Relaxed structures from a DFT study of CH3OH adsorbed on Ru(0001)

They can include metastable forms and reference structures, such as a clean host or a free molecule. Learned potentials proposed many of the starting structures, and made any amorphous part.

A slab (CH4ORu64), relaxed in rev-vdW-DF2 with the first 32 atoms held:
70
Lattice="10.8425 0 0 -5.4212 9.3898 0 0 0 22.5" pbc="T T F"
Ru 0 1.565 6
Ru 2.711 1.565 6
Ru 5.421 1.565 6
Ru 8.132 1.565 6
Ru -1.355 3.912 6
Ru 1.355 3.912 6
Ru 4.066 3.912 6
Ru 6.777 3.912 6
Ru -2.711 6.26 6
Ru 0 6.26 6
Ru 2.711 6.26 6
Ru 5.421 6.26 6
Ru -4.066 8.607 6
Ru -1.355 8.607 6
Ru 1.355 8.607 6
Ru 4.066 8.607 6
Ru 1.355 0.783 8.138
Ru 4.066 0.783 8.138
Ru 6.777 0.783 8.138
Ru 9.487 0.783 8.138
Ru 0 3.13 8.138
Ru 2.711 3.13 8.138
Ru 5.421 3.13 8.138
Ru 8.132 3.13 8.138
Ru -1.355 5.477 8.138
Ru 1.355 5.477 8.138
Ru 4.066 5.477 8.138
Ru 6.777 5.477 8.138
Ru -2.711 7.825 8.138
Ru 0 7.825 8.138
Ru 2.711 7.825 8.138
Ru 5.421 7.825 8.138
Ru 0.008 1.563 10.269
Ru 2.717 1.563 10.269
Ru 5.429 1.562 10.269
Ru 8.138 1.562 10.267
Ru -1.348 3.909 10.263
Ru 1.362 3.909 10.273
Ru 4.072 3.909 10.263
Ru 6.784 3.907 10.27
Ru -2.702 6.255 10.272
Ru 0.006 6.258 10.274
Ru 2.718 6.257 10.272
Ru 5.426 6.255 10.269
Ru -4.059 8.601 10.264
Ru -1.346 8.602 10.271
Ru 1.362 8.602 10.265
Ru 4.072 8.602 10.269
Ru 1.358 0.785 12.332
Ru 4.071 0.784 12.334
Ru 6.78 0.775 12.334
Ru 9.488 0.782 12.332
Ru -0.007 3.103 12.326
Ru 2.722 3.108 12.328
Ru 5.418 3.131 12.335
Ru 8.141 3.131 12.335
Ru -1.373 5.475 12.328
Ru 4.091 5.472 12.326
Ru 6.777 5.473 12.333
Ru -2.706 7.821 12.331
Ru -0.006 7.843 12.328
Ru 2.723 7.844 12.326
Ru 5.423 7.821 12.331
Ru 1.359 5.481 12.374
O 1.257 5.371 14.619
H 1.291 4.401 14.76
H 3.253 5.677 15.237
H 2.152 7.094 15.273
C 2.232 6.018 15.474
H 1.983 5.809 16.524

A slab (CH4ORu64), relaxed in rev-vdW-DF2 with the first 32 atoms held:
70
Lattice="10.8425 0 0 -5.4212 9.3898 0 0 0 22.5" pbc="T T F"
Ru 0 1.565 6
Ru 2.711 1.565 6
Ru 5.421 1.565 6
Ru 8.132 1.565 6
Ru -1.355 3.912 6
Ru 1.355 3.912 6
Ru 4.066 3.912 6
Ru 6.777 3.912 6
Ru -2.711 6.26 6
Ru 0 6.26 6
Ru 2.711 6.26 6
Ru 5.421 6.26 6
Ru -4.066 8.607 6
Ru -1.355 8.607 6
Ru 1.355 8.607 6
Ru 4.066 8.607 6
Ru 1.355 0.783 8.138
Ru 4.066 0.783 8.138
Ru 6.777 0.783 8.138
Ru 9.487 0.783 8.138
Ru 0 3.13 8.138
Ru 2.711 3.13 8.138
Ru 5.421 3.13 8.138
Ru 8.132 3.13 8.138
Ru -1.355 5.477 8.138
Ru 1.355 5.477 8.138
Ru 4.066 5.477 8.138
Ru 6.777 5.477 8.138
Ru -2.711 7.825 8.138
Ru 0 7.825 8.138
Ru 2.711 7.825 8.138
Ru 5.421 7.825 8.138
Ru 0.005 1.562 10.264
Ru 2.718 1.56 10.269
Ru 5.428 1.561 10.263
Ru 8.138 1.561 10.275
Ru -1.348 3.909 10.272
Ru 1.361 3.908 10.266
Ru 4.075 3.908 10.271
Ru 6.782 3.909 10.271
Ru -2.703 6.255 10.264
Ru 0.005 6.254 10.273
Ru 2.718 6.256 10.264
Ru 5.43 6.255 10.272
Ru -4.058 8.603 10.27
Ru -1.35 8.604 10.267
Ru 1.363 8.605 10.271
Ru 4.073 8.605 10.267
Ru 1.352 0.785 12.335
Ru 4.074 0.783 12.334
Ru 6.769 0.758 12.328
Ru 9.503 0.765 12.327
Ru 0.026 3.125 12.325
Ru 2.712 3.126 12.333
Ru 5.402 3.13 12.326
Ru -1.339 5.493 12.329
Ru 1.357 5.473 12.332
Ru 4.072 5.474 12.332
Ru 6.767 5.494 12.327
Ru -2.707 7.818 12.334
Ru 0.001 7.826 12.333
Ru 2.715 7.826 12.332
Ru 5.426 7.826 12.333
Ru 8.13 3.124 12.374
O 8.263 3.179 14.62
H 9.106 2.701 14.768
H 7.061 1.553 15.228
H 6.32 3.187 15.269
C 7.234 2.614 15.47
H 7.532 2.733 16.521

A slab (CH4ORu64), relaxed in rev-vdW-DF2 with the first 32 atoms held:
70
Lattice="10.8425 0 0 -5.4212 9.3898 0 0 0 22.5" pbc="T T F"
Ru 0 1.565 6
Ru 2.711 1.565 6
Ru 5.421 1.565 6
Ru 8.132 1.565 6
Ru -1.355 3.912 6
Ru 1.355 3.912 6
Ru 4.066 3.912 6
Ru 6.777 3.912 6
Ru -2.711 6.26 6
Ru 0 6.26 6
Ru 2.711 6.26 6
Ru 5.421 6.26 6
Ru -4.066 8.607 6
Ru -1.355 8.607 6
Ru 1.355 8.607 6
Ru 4.066 8.607 6
Ru 1.355 0.783 8.138
Ru 4.066 0.783 8.138
Ru 6.777 0.783 8.138
Ru 9.487 0.783 8.138
Ru 0 3.13 8.138
Ru 2.711 3.13 8.138
Ru 5.421 3.13 8.138
Ru 8.132 3.13 8.138
Ru -1.355 5.477 8.138
Ru 1.355 5.477 8.138
Ru 4.066 5.477 8.138
Ru 6.777 5.477 8.138
Ru -2.711 7.825 8.138
Ru 0 7.825 8.138
Ru 2.711 7.825 8.138
Ru 5.421 7.825 8.138
Ru 0.008 1.561 10.267
Ru 2.717 1.564 10.272
Ru 5.429 1.562 10.269
Ru 8.138 1.562 10.268
Ru -1.346 3.909 10.263
Ru 1.362 3.908 10.272
Ru 4.072 3.909 10.265
Ru 6.783 3.907 10.269
Ru -2.703 6.255 10.268
Ru 0.008 6.257 10.275
Ru 2.719 6.257 10.272
Ru 5.425 6.255 10.272
Ru -4.058 8.603 10.264
Ru -1.347 8.602 10.271
Ru 1.363 8.603 10.263
Ru 4.072 8.602 10.27
Ru 1.357 0.783 12.332
Ru 4.072 0.782 12.333
Ru 6.779 0.776 12.334
Ru 9.488 0.783 12.332
Ru -0.011 3.108 12.326
Ru 2.721 3.108 12.328
Ru 5.42 3.13 12.334
Ru 8.143 3.133 12.335
Ru -1.373 5.471 12.327
Ru 4.091 5.479 12.328
Ru 6.78 5.472 12.334
Ru -2.705 7.82 12.331
Ru -0.009 7.843 12.326
Ru 2.728 7.843 12.327
Ru 5.423 7.822 12.332
Ru 1.359 5.483 12.373
O 1.361 5.332 14.619
H 0.59 4.744 14.765
H 0.345 7.082 15.224
H 2.139 7.108 15.281
C 1.247 6.499 15.472
H 1.226 6.174 16.522
